Relaxed surfaces of InSe4K5 (P21/c)

Miller indices refer to the conventional cell with roughly a = 11.7 Å, b = 10.1 Å, c = 14.4 Å, beta = 129.3°. A slab's termination, or an adsorbate's site, needn't be the most stable one. Unless it was free, the lattice is the bulk crystal's, which may come from another functional.

A (100) slab (8 In, 40 K and 32 Se atoms), relaxed in r2SCAN+rVV10:
80
Lattice="10.1205 0 0 0 14.5474 0 0 0 33.4147" pbc="T T F"
K 7.438 3.488 7.96
K 7.743 10.762 7.96
K 4.578 0.743 9.109
K 0.482 8.017 9.109
Se 9.803 4.94 9.346
Se 5.454 5.382 9.301
Se 5.377 12.214 9.346
Se 9.727 12.655 9.301
K 0.114 1.319 9.364
K 4.947 8.593 9.364
Se 7.299 1.353 10.369
Se 7.881 8.627 10.369
In 7.685 6.013 10.528
In 7.495 13.287 10.528
K 2.61 5.553 10.757
K 2.45 12.827 10.757
Se 2.527 1.639 11.339
Se 2.534 8.913 11.339
K 5.124 3.412 12.052
K 10.057 10.686 12.052
K 0.146 3.584 12.381
K 4.914 10.857 12.381
Se 7.602 5.23 13.042
Se 7.579 12.503 13.042
K 7.636 1.201 13.465
K 7.545 8.474 13.465
In 2.581 0.857 13.837
In 2.479 8.13 13.837
Se 2.418 5.537 13.912
Se 2.642 12.81 13.912
Se 4.723 1.882 15.043
Se 0.337 9.155 15.043
Se 0.362 1.654 15.069
Se 4.699 8.928 15.069
K 5.272 5.613 15.166
K 9.908 12.887 15.166
K 9.759 5.991 15.267
K 5.422 13.265 15.267
K 2.421 3.653 16.57
K 2.639 10.927 16.57
K 7.699 2.984 16.845
K 7.482 10.258 16.845
K 0.361 0.646 18.148
K 4.699 7.92 18.148
K 4.848 1.024 18.249
K 0.212 8.298 18.249
Se 9.759 4.983 18.346
Se 5.422 12.256 18.346
Se 5.397 4.756 18.372
Se 9.783 12.029 18.372
Se 7.702 1.101 19.502
Se 7.478 8.374 19.502
In 7.539 5.78 19.577
In 7.641 13.054 19.577
K 2.484 5.436 19.95
K 2.576 12.71 19.95
Se 2.519 1.407 20.372
Se 2.541 8.681 20.372
K 9.975 3.054 21.033
K 5.206 10.327 21.033
K 4.997 3.225 21.363
K 0.063 10.499 21.363
Se 7.594 4.998 22.075
Se 7.587 12.272 22.075
K 7.51 1.084 22.657
K 7.67 8.358 22.657
In 2.435 0.624 22.886
In 2.625 7.898 22.886
Se 2.821 5.284 23.046
Se 2.239 12.558 23.046
Se 4.667 1.255 24.114
Se 0.317 1.697 24.069
K 10.007 5.318 24.051
Se 0.393 8.529 24.114
Se 4.743 8.971 24.069
K 5.174 12.592 24.051
K 5.543 5.894 24.306
K 9.638 13.168 24.306
K 2.682 3.149 25.454
K 2.378 10.422 25.454

A (011) slab (8 In, 40 K and 32 Se atoms), relaxed in r2SCAN+rVV10:
80
Lattice="11.7414 0 0 -2.4665 15.1006 0 0 0 29.6399" pbc="T T F"
K 3.002 5.472 7.723
K 7.454 13.593 8.066
K -0.348 9.924 8.187
Se 8.948 1.584 8.522
In 6.597 2.479 8.496
Se 6.121 4.956 8.61
K 9.616 4.793 8.684
Se 4.694 0.886 8.754
Se 2.299 8.343 8.847
K 2.31 12.618 8.893
K 1.443 1.13 9.067
K 5.624 8.514 9.131
Se -1.147 12.985 9.122
Se 5.487 11.705 9.573
Se 9.869 7.731 9.82
Se 0.9 4.443 9.901
In 0.608 7.032 10.379
K 8.454 10.625 10.489
K 4.577 14.61 10.626
K 3.789 3.239 10.794
K 10.267 1.913 11.477
K 3.334 9.881 11.478
K 7.182 5.742 11.598
In -0.586 13.407 11.67
Se 1.91 12.697 12.125
Se 1.569 0.865 12.342
Se 6.338 8.817 12.683
K 6.251 12.108 12.832
Se 1.147 7.585 12.905
K 9.572 7.917 13.049
Se 9.532 11.96 13.089
K 0.95 4.335 13.224
Se 9.506 4.419 13.171
K 4.769 0.552 13.324
Se 5.336 3.699 13.476
Se 8.1 0.437 13.585
K 4.148 6.661 13.564
K 0.373 10.529 14.001
In 7.707 2.953 14.327
K 8.627 14.626 14.442
K 3.115 12.505 15.198
In 6.501 9.077 15.313
K 2.093 1.502 15.639
K 10.06 5.37 16.076
Se 6.108 11.593 16.055
Se 8.872 8.332 16.164
K 9.439 11.478 16.316
K 1.517 7.696 16.416
Se 4.702 7.611 16.469
Se 4.676 0.07 16.551
K 4.636 4.113 16.591
Se 1.319 4.445 16.735
K 5.491 15.023 16.808
Se 7.87 3.214 16.957
Se 0.898 11.166 17.298
Se -1.91 14.434 17.515
K 7.026 6.289 18.042
In 0.586 13.725 17.969
K 10.874 2.15 18.161
K 3.941 10.117 18.163
K -1.323 8.791 18.845
K 7.165 12.521 19.014
K 5.754 1.406 19.151
In 1.858 4.999 19.261
Se 1.567 7.588 19.739
Se 4.339 4.299 19.82
Se 8.721 0.325 20.067
K 8.584 3.517 20.508
Se 1.147 14.146 20.518
K 1.023 10.9 20.573
K -2.31 14.513 20.747
Se 0.168 3.688 20.793
Se 9.514 11.145 20.886
Se 8.087 7.074 21.03
K 4.592 7.237 20.956
In 7.611 9.551 21.144
Se 5.26 10.447 21.118
K 2.815 2.107 21.453
K 4.288 13.538 21.574
K -0.535 6.558 21.917

A (110) slab (8 In, 40 K and 32 Se atoms), relaxed in r2SCAN+rVV10 with the first 30 atoms held:
80
Lattice="14.5474 0 0 7.0615 13.5737 0 0 0 28.684" pbc="T T F"
Se 9.144 9.198 11.942
Se 16.658 9.219 11.988
K 5.798 9.668 12.258
K 13.484 9.901 12.309
K 10.464 12.436 12.489
K 17.738 12.614 12.647
Se 5.163 1.621 12.896
Se 12.677 1.572 12.88
K 1.476 1.939 13.312
Se 9.161 5.099 13.288
Se 16.435 5.094 13.283
K 8.337 2.016 13.537
K 13.191 4.733 13.581
K 5.917 4.844 13.68
K 11.019 7.558 14.16
K 18.076 7.533 14.524
K 8.63 10.247 15.004
K 15.904 10.359 15.103
K 20.758 13.075 15.147
Se 5.386 9.992 15.396
Se 12.66 9.997 15.401
K 13.072 13.152 15.372
Se 9.385 13.47 15.788
Se 16.418 13.519 15.804
K 11.357 2.478 16.037
K 4.083 2.655 16.195
K 15.611 5.191 16.374
K 8.749 5.424 16.426
Se 5.403 5.894 16.742
Se 12.437 5.872 16.695
K 3.711 0.021 8.155
K 9.179 2.552 8.165
K 6.482 5.411 8.342
K 15.638 2.98 8.527
Se 12.538 2.347 8.582
Se 5.635 2.387 8.568
K 12.988 5.543 8.647
Se 9.547 6.016 9.026
Se 16.343 6.069 9.05
K 18.357 8.526 9.437
K 11.236 8.802 9.629
K 7.813 11.024 9.586
K 15.913 11.519 9.585
Se 19.36 11.812 9.994
Se 12.586 11.918 10.016
Se 1.38 0.438 10.38
In 13.271 0.658 10.411
In 6.276 0.855 10.593
Se 8.839 0.83 10.75
K 3.829 4.014 10.837
K 10.854 3.61 11.047
Se 5.864 6.711 11.109
In 8.466 6.707 11.324
In 15.633 6.822 11.447
Se 13.03 6.935 11.455
Se 16.065 8.157 17.229
In 13.462 8.27 17.236
In 6.082 8.384 17.36
Se 8.683 8.38 17.575
K 18.241 11.482 17.637
K 10.719 11.077 17.846
Se 13.194 0.687 17.934
In 1.209 0.663 18.091
In 8.762 0.86 18.273
Se 6.106 1.08 18.304
Se 1.961 3.173 18.668
Se 9.734 3.28 18.69
K 13.182 3.572 19.099
K 6.735 4.068 19.098
K 3.311 6.289 19.055
K 10.737 6.565 19.247
Se 12.752 9.023 19.634
Se 5.001 9.075 19.658
K 16.107 9.548 20.037
Se 8.912 12.705 20.116
Se 16.557 12.744 20.102
K 13.456 12.111 20.157
K 8.065 9.681 20.342
K 3.775 1.497 20.529
K 19.916 12.539 20.519

A (10-1) slab (4 In, 20 K and 16 Se atoms), relaxed in r2SCAN+rVV10 with the first 10 atoms held:
40
Lattice="10.1205 0 0 0 11.4755 0 0 0 27.2726" pbc="T T F"
Se 7.587 10.98 12.777
Se 2.379 0.48 13.041
K 9.719 1.777 13.506
K 0.194 5.568 13.513
K 5.172 9.057 13.633
K 0.112 9.418 13.64
K 5.254 1.431 13.759
K 4.659 5.222 13.767
Se 7.439 6.52 14.231
Se 2.527 7.496 14.496
K 5.088 10.195 7.982
K 10.113 1.951 8.088
K 0.472 9.489 8.078
Se 7.99 11.022 8.446
Se 2.565 0.396 8.781
K 2.551 5.828 10.342
Se 5.489 8.135 10.392
K 7.196 1.757 10.5
In 7.753 9.493 10.602
Se 9.877 7.907 10.702
Se 0.286 3.501 10.809
In 2.478 1.948 10.91
K 7.478 5.703 10.975
Se 4.588 3.495 11.087
K 2.648 9.58 11.119
Se 9.649 3.505 16.186
K 7.708 8.895 16.153
K 2.417 1.296 16.297
In 7.538 5.052 16.362
Se 5.346 3.498 16.463
Se 4.817 10.568 16.571
In 2.693 8.982 16.671
K 2.135 5.242 16.772
K 7.611 1.172 16.931
Se 0.429 10.341 16.88
Se 7.625 6.604 18.492
Se 2.93 7.453 18.826
K 5.053 5.049 19.185
K 5.533 8.986 19.194
K 0.028 8.281 19.291

A (320) slab (20 In, 100 K and 80 Se atoms), relaxed in r2SCAN+rVV10 with the first 120 atoms held:
200
Lattice="14.5474 0 0 -0.4244 35.3427 0 0 0 31.6317" pbc="T T F"
Se 2.099 1.461 12.657
Se 9.373 1.455 12.654
Se 5.778 24.688 12.917
Se 5.191 33.264 12.93
Se 12.224 33.315 12.937
K 6.13 1.157 13.015
K 3.957 4.042 13.044
K 13.696 9.645 12.96
K 13.403 1.285 13.091
K 1.063 15.464 13.08
K 8.749 15.703 13.086
In 8.374 24.706 13.055
In 1.1 24.819 13.122
Se 13.052 24.948 13.072
Se 9.144 27.246 13.144
K 10.464 30.529 13.063
K 6.01 9.764 13.167
K 3.745 21.905 13.159
Se 2.111 27.276 13.186
K 3.191 30.733 13.185
K 11.357 12.737 13.266
Se 5.403 16.225 13.307
Se 12.437 16.194 13.265
In 13.447 18.652 13.33
K 10.803 21.565 13.292
K 8.537 33.707 13.284
K 11.015 4.086 13.407
K 1.568 6.842 13.36
K 8.842 6.97 13.436
K 4.083 12.941 13.388
Se 1.495 18.522 13.379
In 6.173 18.764 13.397
K 5.798 27.768 13.365
K 13.484 28.006 13.371
Se 2.323 10.155 13.514
Se 9.356 10.207 13.521
Se 8.769 18.782 13.534
K 0.851 33.825 13.491
Se 5.599 6.672 13.797
Se 12.872 6.666 13.794
Se 1.887 23.474 15.244
Se 9.161 23.48 15.248
Se 13.264 11.364 15.508
Se 12.677 19.939 15.52
Se 5.163 19.991 15.527
In 1.313 11.382 15.645
K 13.191 23.176 15.605
K 11.019 26.06 15.634
K 6.21 31.664 15.551
K 8.549 2.14 15.67
K 1.688 2.378 15.676
K 11.231 8.581 15.749
In 8.586 11.494 15.712
Se 5.991 11.624 15.662
Se 2.082 13.921 15.734
K 3.403 17.205 15.653
K 5.917 23.304 15.682
Se 9.597 13.952 15.776
K 10.677 17.409 15.775
K 13.072 31.782 15.757
Se 5.375 2.87 15.855
Se 12.889 2.9 15.897
In 6.385 5.327 15.92
K 3.741 8.241 15.883
K 1.476 20.382 15.874
K 3.871 34.755 15.857
Se 8.981 5.198 15.969
In 13.659 5.44 15.987
K 13.284 14.443 15.955
K 6.423 14.682 15.962
K 3.529 26.104 15.997
K 8.63 28.861 15.95
K 1.356 28.989 16.026
K 11.145 34.959 15.978
Se 1.708 5.458 16.124
K 8.337 20.501 16.081
Se 1.87 32.225 16.111
Se 9.385 32.174 16.105
Se 5.386 28.685 16.384
Se 12.66 28.691 16.388
Se 9.373 10.149 17.834
Se 2.099 10.155 17.838
Se 5.616 6.615 18.111
Se 12.649 6.666 18.117
K 13.696 18.339 18.141
Se 5.778 33.382 18.098
K 10.889 3.881 18.244
K 6.13 9.851 18.195
K 3.957 12.736 18.225
In 8.374 33.4 18.235
Se 9.568 0.597 18.325
K 13.403 9.98 18.272
K 6.01 18.458 18.348
K 1.063 24.158 18.26
K 8.749 24.397 18.266
K 3.745 30.599 18.339
In 1.1 33.513 18.302
Se 13.052 33.642 18.253
Se 2.535 0.627 18.367
K 3.615 4.085 18.365
K 11.357 21.431 18.447
Se 12.437 24.888 18.445
K 6.222 1.119 18.546
K 8.962 7.058 18.465
K 1.568 15.536 18.54
Se 5.403 24.919 18.487
In 13.447 27.346 18.51
K 10.803 30.259 18.473
K 13.908 1.357 18.552
K 11.015 12.78 18.587
K 8.842 15.664 18.617
K 4.083 21.635 18.568
Se 1.495 27.217 18.559
In 6.173 27.458 18.577
K 1.276 7.177 18.671
Se 2.323 18.849 18.695
Se 9.356 18.901 18.702
Se 8.769 27.476 18.714
Se 5.599 15.367 18.978
Se 12.872 15.36 18.974
K 13.897 0.721 7.731
K 5.841 0.913 8.089
K 1.632 33.23 8.119
K 11.046 3.801 8.216
K 8.081 33.643 8.239
K 3.779 4.118 8.344
Se 2.376 1.336 8.359
Se 9.127 1.408 8.357
Se 12.665 33.151 8.528
K 10.753 30.759 8.582
Se 4.988 33.119 8.561
Se 13.235 2.502 10.191
In 1.3 2.61 10.436
K 6.351 22.874 10.427
K 1.338 29.029 10.396
In 8.52 2.754 10.528
Se 5.908 2.957 10.478
K 7.821 28.588 10.494
K 10.793 35.132 10.461
Se 1.925 5.158 10.557
Se 9.574 5.183 10.601
K 13.027 23.04 10.603
K 9.18 20.011 10.692
Se 4.816 29.422 10.743
Se 12.555 29.51 10.744
Se 8.439 31.679 10.684
In 5.781 31.875 10.689
K 13.253 5.564 10.835
K 6.488 5.961 10.813
K 3.818 26.136 10.819
In 13.307 32.082 10.829
K 3.294 34.824 10.768
K 1.186 20.523 10.922
Se 1.84 23.638 10.908
Se 9.441 23.571 10.918
K 11.201 26.373 10.954
Se 1.319 32.076 11.004
K 3.674 17.539 11.098
Se 5.55 19.929 11.136
Se 12.643 19.921 11.19
Se 1.905 32.243 20.441
Se 8.997 32.235 20.496
K 10.873 34.625 20.534
Se 13.228 20.089 20.628
K 3.346 25.791 20.678
Se 12.707 28.527 20.724
Se 5.107 28.593 20.714
K 13.362 31.642 20.71
K 8.484 10.861 20.819
K 1.719 11.258 20.797
In 1.24 20.082 20.803
K 10.729 26.029 20.813
K 11.254 17.34 20.864
In 8.767 20.289 20.942
Se 6.109 20.485 20.948
Se 1.993 22.655 20.888
Se 9.731 22.743 20.888
K 5.368 32.154 20.94
Se 5.397 11.639 21.03
K 1.52 29.124 21.028
Se 13.047 11.664 21.075
In 6.452 14.068 21.104
K 6.726 23.576 21.138
Se 9.063 13.865 21.154
In 13.671 14.212 21.196
K 3.754 17.032 21.171
K 13.209 23.135 21.236
K 8.196 29.29 21.205
Se 1.737 14.32 21.44
K 3.795 21.405 23.049
Se 1.883 19.014 23.104
Se 9.56 19.046 23.071
K 11.193 12.704 23.288
Se 5.844 15.414 23.275
Se 12.596 15.486 23.272
K 3.926 13.02 23.415
K 6.467 18.522 23.392
K 9.131 15.909 23.543
K 12.916 18.935 23.513
K 1.075 16.101 23.901

A (20-1) slab (8 In, 40 K and 32 Se atoms), relaxed in r2SCAN+rVV10 with the first 46 atoms held:
80
Lattice="10.1205 0 0 0 23.4258 0 0 0 30.6011" pbc="T T F"
In 2.465 11.666 12.201
Se 2.527 4.712 12.389
K 5.172 6.497 12.4
K 0.112 6.807 12.583
Se 7.587 8.592 12.595
In 7.525 1.638 12.783
Se 0.321 13.062 12.92
Se 4.692 12.848 13.032
K 2.456 1.541 13.214
Se 2.379 9.313 13.304
K 0.401 19.803 13.449
K 4.867 20.228 13.397
K 2.649 15.278 13.656
K 7.471 14.742 14.137
K 9.719 10.217 14.344
K 5.254 9.791 14.395
Se 7.742 20.707 14.489
K 7.665 5.053 14.578
Se 5.428 17.172 14.761
Se 9.8 16.958 14.873
In 2.596 4.956 15.01
Se 2.534 21.428 15.198
K 10.008 23.213 15.209
K 4.948 0.098 15.392
Se 7.594 1.882 15.404
In 7.656 18.354 15.591
Se 4.74 6.352 15.729
Se 0.368 6.138 15.84
K 2.605 18.258 16.023
Se 2.681 2.604 16.112
K 0.194 13.519 16.206
K 4.659 13.093 16.257
K 2.411 8.568 16.465
K 7.709 8.032 16.945
K 9.927 3.082 17.204
K 5.462 3.507 17.152
Se 7.439 13.997 17.298
K 7.516 21.769 17.387
Se 9.752 10.462 17.569
Se 5.381 10.248 17.681
In 2.465 21.672 17.818
Se 2.527 14.719 18.006
K 5.172 16.503 18.018
K 0.112 16.814 18.201
Se 7.587 18.598 18.212
In 7.525 11.645 18.4
K 0.528 9.506 7.79
K 5.102 10.337 8.139
K 7.445 5.049 8.576
Se 8.057 10.745 8.835
Se 5.512 7.339 9.129
Se 9.839 6.865 9.306
Se 2.526 11.296 9.593
K 0.007 13.028 9.75
In 7.771 8.375 9.98
K 2.633 8.043 10.431
K 4.61 2.999 10.691
K 0.142 3.553 10.689
K 7.707 21.766 11.405
Se 7.352 3.994 11.64
K 7.312 11.665 11.728
Se 9.759 0.552 11.933
Se 5.371 0.247 12.098
Se 0.31 23.063 18.503
Se 4.699 22.758 18.668
K 2.252 11.645 18.873
Se 2.292 19.316 18.961
K 2.647 1.544 19.196
K 5.202 19.757 19.913
K 9.67 20.311 19.91
K 7.693 15.267 20.17
In 2.711 14.935 20.622
K 5.067 10.283 20.851
Se 7.586 12.014 21.008
Se 4.779 16.446 21.296
Se 0.451 15.971 21.472
Se 2.996 12.566 21.767
K 2.385 18.262 22.025
K 0.042 12.973 22.462
K 5.588 13.805 22.811

A (10-2) slab (8 In, 40 K and 32 Se atoms), relaxed in r2SCAN+rVV10:
80
Lattice="10.1205 0 0 0 18.0961 0 0 0 30.7778" pbc="T T F"
K 7.541 4.745 8.134
K 7.64 13.793 8.134
K 4.965 0.036 8.391
K 0.095 9.084 8.391
Se 5.353 2.944 9.502
Se 9.827 11.992 9.502
Se 9.548 3.107 9.822
Se 7.578 8.201 9.796
Se 5.632 12.155 9.822
Se 7.603 17.249 9.796
K 2.157 1.644 10.333
K 5.007 6.316 10.342
Se 2.244 7.63 10.259
K 2.903 10.692 10.333
K 0.054 15.364 10.342
Se 2.816 16.678 10.259
In 7.493 1.72 10.565
In 7.687 10.768 10.565
K 9.807 6.072 10.893
K 5.374 15.12 10.893
K 4.618 3.274 12.611
K 0.442 12.322 12.611
In 2.433 7.69 12.862
In 2.627 16.738 12.862
K 7.544 7.876 13.09
K 7.637 16.924 13.09
Se 7.344 1.894 13.171
K 0.072 3.175 13.233
Se 7.836 10.942 13.171
K 4.988 12.223 13.233
Se 2.476 1.142 13.638
Se 4.654 6.397 13.586
Se 2.585 10.19 13.638
Se 0.406 15.445 13.586
Se 0.377 6.431 13.988
Se 4.683 15.479 13.988
K 7.373 4.604 15.061
K 7.807 13.652 15.061
K 5.14 0.44 15.284
K 10.04 9.488 15.284
K 0.08 0.072 15.494
K 4.98 9.12 15.494
K 2.747 4.955 15.717
K 2.313 14.004 15.717
Se 9.744 3.129 16.79
Se 5.437 12.177 16.79
Se 7.645 8.418 17.14
Se 7.536 17.466 17.14
Se 5.466 3.162 17.192
Se 9.714 12.21 17.192
K 10.048 6.385 17.545
K 5.133 15.433 17.545
Se 2.776 7.666 17.607
Se 2.284 16.714 17.607
K 2.577 1.684 17.688
K 2.483 10.732 17.688
In 7.687 1.87 17.916
In 7.493 10.918 17.916
K 5.502 6.286 18.167
K 9.678 15.334 18.167
K 0.314 3.488 19.885
K 4.746 12.536 19.885
In 2.627 7.84 20.213
In 2.433 16.888 20.213
K 5.114 3.244 20.436
K 7.964 7.916 20.445
K 10.067 12.292 20.436
K 7.217 16.964 20.445
Se 7.876 1.93 20.519
Se 7.305 10.978 20.519
Se 2.542 1.359 20.982
Se 0.572 6.453 20.956
Se 2.518 10.407 20.982
Se 4.488 15.501 20.956
Se 4.767 6.616 21.276
Se 0.293 15.664 21.276
K 10.025 0.476 22.387
K 5.156 9.524 22.387
K 2.58 4.814 22.644
K 2.48 13.862 22.644
